Relaxed structures: P6322 Ni3N(11-21) on Fm-3m TaN(100)

2 cells of Ni3N(11-21) on 8 of TaN(100), with [1-213] along [011]; the film is strained by +3.8% and −2.4% in the plane and −0.3% along its normal. The learned potential PET-MAD placed the film on the substrate, for up to three pairs of terminations. DFT then relaxed up to 6 Å on each side of the interface, with the rest of the substrate held and the rest of the film rigid, and the same atoms of each slab alone.

The interface (72 N, 72 Ni and 48 Ta atoms), relaxed in r2SCAN+rVV10:
192
Lattice="-6.2063 0 0 -3.1032 -12.4126 0 0 0 38.4" pbc="T T F"
N -6.484 -9.41 7.265
N -3.381 -9.41 7.265
N -6.484 -6.307 7.265
N -3.381 -6.307 7.265
N -6.484 -3.204 7.265
N -3.381 -3.204 7.265
N -3.381 -0.101 7.265
N -0.277 -0.101 7.265
Ta -8.037 -10.965 7.627
Ta -4.934 -10.965 7.627
Ta -8.037 -7.862 7.627
Ta -4.934 -7.862 7.627
Ta -4.934 -4.759 7.627
Ta -1.831 -4.759 7.627
Ta -4.934 -1.655 7.627
Ta -1.831 -1.655 7.627
Ta -6.444 -9.388 9.552
Ta -3.341 -9.388 9.552
Ta -6.444 -6.285 9.552
Ta -3.341 -6.285 9.552
Ta -6.444 -3.182 9.552
Ta -3.341 -3.182 9.552
Ta -3.341 -0.079 9.552
Ta -0.238 -0.079 9.552
N -7.995 -10.936 9.803
N -4.892 -10.936 9.803
N -7.995 -7.833 9.803
N -4.892 -7.833 9.803
N -4.892 -4.73 9.803
N -1.789 -4.73 9.803
N -4.892 -1.627 9.803
N -1.789 -1.627 9.803
N -6.507 -9.402 11.807
N -3.404 -9.402 11.807
N -6.507 -6.299 11.807
N -3.404 -6.299 11.807
N -6.507 -3.196 11.807
N -3.404 -3.196 11.807
N -3.404 -0.093 11.807
N -0.301 -0.093 11.807
Ta -8.05 -10.951 12.018
Ta -4.947 -10.951 12.018
Ta -8.05 -7.848 12.018
Ta -4.947 -7.848 12.018
Ta -4.947 -4.744 12.018
Ta -1.844 -4.744 12.018
Ta -4.947 -1.641 12.018
Ta -1.844 -1.641 12.018
Ta -3.696 -9.405 14.045
Ta -6.455 -12.271 14.074
N -4.62 -11.293 14.137
N -8.192 -10.829 14.113
Ta -6.554 -9.35 14.096
N -2.059 -8.03 14.101
N -4.901 -7.608 14.101
Ta -6.666 -6.377 14.08
Ta -3.303 -6.204 14.086
N -5.071 -4.904 14.137
N -1.536 -4.522 14.123
Ta -3.338 -3.353 14.111
Ta -6.263 -3.08 14.074
N -1.84 -1.652 14.068
N -4.487 -1.61 14.094
Ta -6.263 -0.26 14.063
Ta -7.933 -11.014 16.216
Ta -5.032 -10.823 16.177
Ta -5.092 -7.97 16.196
Ta -8.097 -7.763 16.21
Ta -1.933 -4.869 16.213
Ta -4.925 -1.695 16.214
Ta -1.569 -1.662 16.173
N -3.398 -9.398 16.262
N -6.479 -6.263 16.309
Ta -4.826 -4.659 16.252
N -0.221 -0.034 16.289
N -3.537 -6.376 16.391
N -6.473 -3.311 16.381
N -3.255 -3.119 16.398
N -3.291 -0.151 16.352
N -6.655 -9.372 16.455
N -1.636 -1.621 18.239
N -4.819 -10.927 18.302
N -5.117 -7.897 18.291
N -1.959 -7.829 18.309
N -1.915 -4.802 18.341
N -4.909 -1.625 18.297
N -8.009 -10.977 18.358
N -4.989 -4.775 18.456
Ta -3.272 -3.056 18.716
Ta -6.439 -9.498 18.774
Ta -3.61 -6.393 18.767
Ta -6.55 -3.298 18.773
Ta -3.232 -0.108 18.811
Ta -0.188 -0.082 18.874
Ta -3.37 -9.392 18.97
Ta -6.675 -6.322 18.977
N -3.073 -1.495 20.267
N -3.757 -7.57 20.373
Ni -4.626 -4.32 20.45
N -5.981 -0.374 20.785
Ni -7.278 -8.573 20.904
N -7.161 -6.646 20.889
Ni -6.163 -10.783 20.983
Ni -6.148 -2.298 20.99
Ni -1.698 -0.405 20.982
Ni -8.76 -10.869 21.133
Ni -2.773 -6.161 21.077
Ni -2.451 -3.03 21.113
Ni -4.355 -9.139 21.184
Ni -5.225 -6.722 21.169
Ni -6.886 -4.768 21.222
Ni -4.18 -0.55 21.341
N -7.389 -9.967 22.102
N -5.604 -3.71 22.054
Ni -6.088 -0.545 22.847
Ni -4.506 -10.935 22.918
Ni -7.419 -6.802 22.866
Ni -4.423 -2.613 22.924
Ni -6.068 -8.919 23.029
Ni -2.778 -4.706 22.971
N -4.225 -9.06 23.097
N -2.595 -2.855 23.072
Ni -5.359 -5.142 23.223
Ni -6.971 -3.067 23.232
Ni -7.139 -11.388 23.267
Ni -2.401 -9.263 23.272
Ni -3.875 -7.216 23.282
Ni -2.394 -1.012 23.285
N -4.167 -12.354 24.081
N -2.498 -6.181 24.051
Ni -2.867 -11.302 24.929
Ni -4.324 -9.23 24.936
Ni -5.869 -7.128 24.908
Ni -7.423 -5.091 24.91
Ni -2.762 -3.024 24.921
Ni -4.389 -0.944 24.904
N -7.231 -11.495 25.094
N -5.593 -5.269 25.071
Ni -2.224 -7.592 25.219
Ni -5.355 -3.415 25.242
Ni -0.721 -1.383 25.219
Ni -5.396 -11.686 25.274
Ni -6.929 -9.633 25.278
Ni -3.764 -5.487 25.25
N -5.586 -8.559 26.076
N -4.035 -2.353 26.076
Ni -7.34 -11.651 26.918
Ni -2.717 -9.558 26.885
Ni -4.3 -7.497 26.932
Ni -5.789 -5.445 26.918
Ni -1.165 -3.352 26.885
Ni -2.748 -1.291 26.932
N -2.458 -7.691 27.064
N -0.907 -1.485 27.064
Ni -3.75 -12.034 27.227
Ni -5.3 -9.989 27.238
Ni -2.198 -5.827 27.227
Ni -3.748 -3.782 27.238
Ni -6.828 -7.888 27.267
Ni -5.276 -1.682 27.267
N -8.629 -10.982 28.049
N -7.078 -4.776 28.049
Ni -5.731 -11.977 28.888
Ni -7.35 -9.885 28.924
Ni -2.615 -7.846 28.883
Ni -4.18 -5.771 28.888
Ni -5.799 -3.679 28.924
Ni -1.064 -1.64 28.883
N -5.516 -10.106 29.089
N -3.964 -3.899 29.089
Ni -8.322 -12.409 29.201
Ni -3.679 -10.331 29.235
Ni -6.771 -6.203 29.201
Ni -2.127 -4.125 29.235
Ni -5.221 -8.246 29.257
Ni -3.669 -2.039 29.257
N -3.852 -7.197 30.155
N -2.3 -0.991 30.155
Ni -7.22 -8.117 30.817
Ni -5.668 -1.911 30.817
Ni -4.111 -12.3 30.892
Ni -5.723 -10.225 30.859
Ni -2.56 -6.094 30.892
Ni -4.171 -4.019 30.859
Ni -3.466 -8.731 31.025
Ni -1.914 -2.525 31.025
Ni -8.234 -10.685 31.081
Ni -5.169 -6.453 31.125
N -6.973 -6.29 31.125
Ni -6.683 -4.479 31.081
Ni -3.618 -0.246 31.125
N -5.421 -0.084 31.125

The strained slab of P6322 Ni3N(11-21) alone (24 N and 72 Ni atoms), relaxed in r2SCAN+rVV10:
96
Lattice="-6.2063 0 0 -3.1032 -12.4126 0 0 0 24" pbc="T T F"
N -4.248 -7.583 6.595
N -2.697 -1.376 6.595
Ni -3.069 -6.493 7.245
Ni -1.517 -0.286 7.245
N -7.448 -6.643 7.332
N -5.897 -0.437 7.332
Ni -6.016 -10.701 7.413
Ni -7.733 -8.47 7.351
Ni -5.603 -6.871 7.445
Ni -4.464 -4.495 7.413
Ni -6.182 -2.264 7.351
Ni -4.052 -0.665 7.445
Ni -4.1 -9.031 7.544
Ni -2.548 -2.825 7.544
Ni -8.725 -11.063 7.605
Ni -7.174 -4.856 7.605
N -7.385 -9.985 8.286
N -5.834 -3.779 8.286
Ni -4.473 -10.975 9.248
Ni -6.07 -8.888 9.218
Ni -7.537 -6.839 9.232
Ni -2.921 -4.769 9.248
Ni -4.519 -2.681 9.217
Ni -5.986 -0.633 9.232
N -4.241 -9.111 9.395
N -2.69 -2.904 9.395
Ni -7.077 -11.429 9.55
Ni -5.525 -5.223 9.55
Ni -2.402 -9.331 9.569
Ni -3.963 -7.256 9.562
Ni -0.851 -3.125 9.569
Ni -2.411 -1.05 9.562
N -2.625 -6.208 10.383
N -1.073 -0.002 10.383
Ni -2.882 -11.331 11.229
Ni -4.383 -9.281 11.232
Ni -5.956 -7.176 11.22
Ni -1.33 -5.124 11.229
Ni -2.832 -3.075 11.232
Ni -4.405 -0.97 11.22
N -7.252 -11.51 11.373
N -5.7 -5.304 11.373
Ni -6.973 -9.652 11.534
Ni -2.324 -7.629 11.528
Ni -5.421 -3.446 11.534
Ni -0.772 -1.422 11.528
Ni -5.422 -11.724 11.566
Ni -3.87 -5.517 11.567
N -5.648 -8.597 12.378
N -4.097 -2.39 12.378
Ni -7.402 -11.689 13.219
Ni -2.779 -9.596 13.187
Ni -4.362 -7.535 13.234
Ni -5.851 -5.483 13.219
Ni -1.228 -3.39 13.187
Ni -2.81 -1.329 13.234
N -2.521 -7.729 13.366
N -0.969 -1.523 13.366
Ni -3.812 -12.072 13.528
Ni -5.362 -10.026 13.54
Ni -2.26 -5.865 13.528
Ni -3.811 -3.82 13.54
Ni -6.89 -7.926 13.569
Ni -5.338 -1.719 13.569
N -8.691 -11.02 14.351
N -7.14 -4.813 14.351
Ni -5.793 -12.015 15.189
Ni -7.412 -9.923 15.226
Ni -2.678 -7.884 15.185
Ni -4.242 -5.809 15.189
Ni -5.861 -3.717 15.226
Ni -1.126 -1.678 15.185
N -5.578 -10.143 15.391
N -4.026 -3.937 15.391
Ni -3.741 -10.369 15.537
Ni -6.833 -6.241 15.502
Ni -2.189 -4.163 15.537
Ni -5.281 -0.034 15.502
Ni -5.283 -8.283 15.559
Ni -3.731 -2.077 15.559
N -3.914 -7.235 16.457
N -2.362 -1.029 16.457
Ni -7.282 -8.155 17.119
Ni -5.73 -1.949 17.119
Ni -4.173 -12.338 17.194
Ni -5.785 -10.263 17.161
Ni -2.622 -6.132 17.194
Ni -4.233 -4.057 17.161
Ni -3.528 -8.769 17.327
Ni -1.976 -2.563 17.327
Ni -8.297 -10.723 17.383
Ni -5.231 -6.49 17.427
N -7.035 -6.328 17.427
Ni -6.745 -4.517 17.383
Ni -3.68 -0.284 17.427
N -5.483 -0.121 17.427

The interface (72 N, 72 Ni and 48 Ta atoms), relaxed in r2SCAN+rVV10:
192
Lattice="-6.2063 0 0 -3.1032 -12.4126 0 0 0 38.4" pbc="T T F"
N -6.484 -9.41 6.956
N -3.381 -9.41 6.956
N -6.484 -6.307 6.956
N -3.381 -6.307 6.956
N -6.484 -3.204 6.956
N -3.381 -3.204 6.956
N -3.381 -0.101 6.956
N -0.277 -0.101 6.956
Ta -8.037 -10.965 7.317
Ta -4.934 -10.965 7.317
Ta -8.037 -7.862 7.317
Ta -4.934 -7.862 7.317
Ta -4.934 -4.759 7.317
Ta -1.831 -4.759 7.317
Ta -4.934 -1.655 7.317
Ta -1.831 -1.655 7.317
Ta -6.444 -9.388 9.242
Ta -3.341 -9.388 9.242
Ta -6.444 -6.285 9.242
Ta -3.341 -6.285 9.242
Ta -6.444 -3.182 9.242
Ta -3.341 -3.182 9.242
Ta -3.341 -0.079 9.242
Ta -0.238 -0.079 9.242
N -7.995 -10.936 9.494
N -4.892 -10.936 9.494
N -7.995 -7.833 9.494
N -4.892 -7.833 9.494
N -4.892 -4.73 9.494
N -1.789 -4.73 9.494
N -4.892 -1.627 9.494
N -1.789 -1.627 9.494
N -6.507 -9.402 11.497
N -3.404 -9.402 11.497
N -6.507 -6.299 11.497
N -3.404 -6.299 11.497
N -6.507 -3.196 11.497
N -3.404 -3.196 11.497
N -3.404 -0.093 11.497
N -0.301 -0.093 11.497
Ta -8.05 -10.951 11.708
Ta -4.947 -10.951 11.708
Ta -8.05 -7.848 11.708
Ta -4.947 -7.848 11.708
Ta -4.947 -4.744 11.708
Ta -1.844 -4.744 11.708
Ta -4.947 -1.641 11.708
Ta -1.844 -1.641 11.708
Ta -6.678 -6.45 13.736
Ta -3.048 -0.098 13.742
N -7.816 -11.1 13.804
N -5.194 -10.614 13.812
Ta -3.355 -9.582 13.766
Ta -6.68 -9.232 13.793
N -4.923 -7.891 13.835
N -2.245 -7.754 13.813
Ta -3.564 -6.143 13.768
N -5.34 -4.849 13.813
N -1.803 -4.687 13.773
Ta -3.572 -3.344 13.77
Ta -6.452 -3.021 13.771
N -2.071 -1.981 13.81
N -4.726 -1.492 13.796
Ta -0.143 -0.084 13.758
Ta -4.782 -11.103 15.857
Ta -8.067 -10.864 15.917
Ta -8.036 -7.914 15.906
Ta -2.05 -4.801 15.877
Ta -4.939 -4.67 15.909
Ta -4.98 -1.742 15.895
Ta -1.668 -1.517 15.864
N -3.362 -0.099 15.938
N -3.52 -9.323 15.995
Ta -5.162 -7.793 15.971
N -3.509 -6.366 16.027
N -6.611 -6.219 16.006
N -6.588 -3.255 16.05
N -6.433 -9.478 16.098
N -3.334 -3.113 16.057
N -0.094 -0.095 16.124
N -7.942 -11.006 18.016
N -4.837 -11.04 18
N -1.984 -7.821 18.02
N -1.973 -4.756 17.994
N -5.057 -4.738 18.015
N -4.868 -1.639 17.981
N -1.721 -1.607 18.006
N -5.091 -7.775 18.122
Ta -3.326 -9.504 18.176
Ta -3.412 -3.169 18.429
Ta -6.591 -9.394 18.504
Ta -6.5 -3.187 18.472
Ta -3.268 -0.103 18.466
Ta -6.795 -6.293 18.551
Ta -3.547 -6.21 18.599
Ta -0.069 -0.117 18.638
Ni -4.684 -8.364 20.027
N -2.727 -0.022 20.392
N -4.103 -6.153 20.493
Ni -7.75 -12.276 20.631
Ni -2.902 -10.249 20.572
Ni -1.267 -4.017 20.573
Ni -2.989 -1.897 20.573
Ni -5.65 -10.528 20.724
Ni -7.161 -8.409 20.724
Ni -5.99 -6.047 20.71
Ni -3.856 -4.251 20.722
Ni -5.698 -2.225 20.665
Ni -2.217 -6.319 20.815
Ni -0.886 -0.126 20.92
N -4.252 -9.42 21.503
N -2.571 -3.267 21.698
Ni -2.923 -8.396 22.384
Ni -4.309 -6.324 22.434
Ni -2.894 -0.114 22.442
Ni -7.527 -10.415 22.478
Ni -5.88 -4.207 22.462
Ni -1.326 -2.137 22.501
N -7.294 -8.555 22.617
N -5.694 -2.346 22.609
Ni -5.444 -8.726 22.716
Ni -3.977 -10.831 22.775
Ni -6.988 -6.728 22.832
Ni -2.304 -4.702 22.817
Ni -3.88 -2.575 22.838
Ni -5.462 -0.5 22.822
N -7.217 -11.849 23.618
N -5.609 -5.666 23.583
Ni -2.772 -6.642 24.448
Ni -1.24 -0.421 24.445
Ni -5.92 -10.782 24.45
Ni -7.411 -8.732 24.457
Ni -4.332 -4.594 24.452
Ni -5.858 -2.531 24.461
N -4.088 -10.964 24.61
N -2.496 -4.784 24.638
Ni -8.465 -11.173 24.798
Ni -3.802 -9.101 24.755
Ni -5.328 -7.08 24.76
Ni -6.865 -4.99 24.793
Ni -2.237 -2.919 24.789
Ni -3.795 -0.873 24.764
N -2.466 -8.054 25.61
N -0.914 -1.848 25.61
Ni -5.802 -9.053 26.424
Ni -4.25 -2.846 26.424
Ni -4.221 -11.151 26.452
Ni -7.381 -6.992 26.458
Ni -2.67 -4.945 26.452
Ni -5.83 -0.786 26.458
N -5.543 -7.188 26.603
N -3.991 -0.981 26.603
Ni -6.831 -11.53 26.761
Ni -8.375 -9.484 26.767
Ni -3.707 -7.381 26.799
Ni -5.279 -5.324 26.761
Ni -6.823 -3.278 26.767
Ni -2.155 -1.175 26.799
N -5.504 -10.478 27.588
N -3.953 -4.271 27.588
Ni -8.817 -11.461 28.412
Ni -4.206 -9.397 28.427
Ni -5.698 -7.339 28.427
Ni -7.265 -5.254 28.412
Ni -2.655 -3.19 28.427
Ni -4.146 -1.132 28.427
N -8.582 -9.595 28.614
N -7.031 -3.388 28.614
Ni -5.222 -11.895 28.764
Ni -6.752 -9.82 28.773
Ni -2.119 -7.73 28.768
Ni -3.671 -5.689 28.764
Ni -5.201 -3.613 28.773
Ni -0.567 -1.524 28.768
N -6.967 -6.677 29.662
N -5.415 -0.471 29.662
Ni -7.215 -11.809 30.425
Ni -5.664 -5.603 30.425
Ni -2.497 -9.704 30.471
Ni -4.116 -7.643 30.506
Ni -0.945 -3.497 30.471
Ni -2.565 -1.437 30.506
Ni -6.626 -8.188 30.577
Ni -5.074 -1.982 30.577
Ni -3.619 -12.147 30.655
N -5.424 -11.977 30.661
Ni -2.068 -5.94 30.655
N -3.872 -5.771 30.661
Ni -5.146 -10.142 30.767
Ni -3.595 -3.935 30.767
N -3.865 -9.137 31.401
N -2.313 -2.931 31.401

The strained slab of P6322 Ni3N(11-21) alone (24 N and 72 Ni atoms), relaxed in r2SCAN+rVV10:
96
Lattice="-6.2063 0 0 -3.1032 -12.4126 0 0 0 24" pbc="T T F"
N -5.78 -12.307 6.568
Ni -7.582 -12.137 6.649
Ni -4.547 -7.909 6.583
N -4.228 -6.101 6.568
Ni -6.03 -5.93 6.649
Ni -2.996 -1.703 6.583
Ni -2.792 -10.195 6.652
Ni -1.239 -3.988 6.652
Ni -5.521 -10.496 6.813
Ni -3.969 -4.289 6.813
Ni -7.067 -8.312 6.857
Ni -2.425 -6.303 6.891
Ni -5.516 -2.107 6.857
Ni -0.873 -0.097 6.891
N -4.17 -9.437 7.498
N -2.618 -3.23 7.497
Ni -2.868 -8.348 8.44
Ni -1.316 -2.141 8.44
Ni -7.463 -10.377 8.493
Ni -4.341 -6.292 8.505
Ni -5.912 -4.171 8.494
Ni -2.789 -0.085 8.505
N -7.231 -8.501 8.619
N -5.68 -2.295 8.619
Ni -3.879 -10.829 8.803
Ni -5.397 -8.748 8.805
Ni -6.974 -6.638 8.787
Ni -2.328 -4.622 8.803
Ni -3.845 -2.542 8.805
Ni -5.423 -0.431 8.787
N -7.173 -11.814 9.634
N -5.621 -5.607 9.634
Ni -5.881 -10.74 10.475
Ni -7.39 -8.683 10.467
Ni -2.755 -6.598 10.451
Ni -4.329 -4.534 10.475
Ni -5.838 -2.477 10.467
Ni -1.203 -0.391 10.451
N -4.049 -10.926 10.629
N -2.497 -4.719 10.629
Ni -8.427 -11.142 10.817
Ni -3.774 -9.068 10.784
Ni -5.33 -7.044 10.778
Ni -6.875 -4.935 10.817
Ni -2.222 -2.862 10.784
Ni -3.779 -0.838 10.778
N -2.449 -8.013 11.623
N -0.898 -1.806 11.623
Ni -5.785 -9.011 12.437
Ni -4.234 -2.805 12.437
Ni -4.205 -11.11 12.465
Ni -7.365 -6.951 12.471
Ni -2.653 -4.904 12.465
Ni -5.813 -0.744 12.471
N -5.526 -7.146 12.616
N -3.974 -0.94 12.616
Ni -6.815 -11.489 12.773
Ni -8.358 -9.443 12.78
Ni -3.69 -7.34 12.812
Ni -5.263 -5.283 12.773
Ni -6.807 -3.237 12.78
Ni -2.139 -1.133 12.812
N -5.488 -10.437 13.601
N -3.936 -4.23 13.601
Ni -8.8 -11.419 14.425
Ni -4.19 -9.355 14.44
Ni -5.681 -7.297 14.44
Ni -7.249 -5.213 14.425
Ni -2.638 -3.149 14.44
Ni -4.13 -1.091 14.44
N -8.566 -9.553 14.627
N -7.014 -3.347 14.627
Ni -5.206 -11.854 14.777
Ni -6.736 -9.778 14.786
Ni -2.103 -7.689 14.781
Ni -3.654 -5.648 14.777
Ni -5.184 -3.572 14.786
Ni -0.551 -1.483 14.781
N -6.95 -6.636 15.674
N -5.399 -0.43 15.674
Ni -7.199 -11.768 16.438
Ni -5.647 -5.562 16.438
Ni -2.48 -9.663 16.484
Ni -4.1 -7.602 16.519
Ni -0.929 -3.456 16.484
Ni -2.548 -1.396 16.519
Ni -6.609 -8.147 16.59
Ni -5.058 -1.94 16.59
Ni -3.603 -12.105 16.668
N -5.407 -11.936 16.674
Ni -2.051 -5.899 16.668
N -3.856 -5.73 16.674
Ni -5.13 -10.1 16.78
Ni -3.578 -3.894 16.78
N -3.848 -9.096 17.414
N -2.297 -2.889 17.414
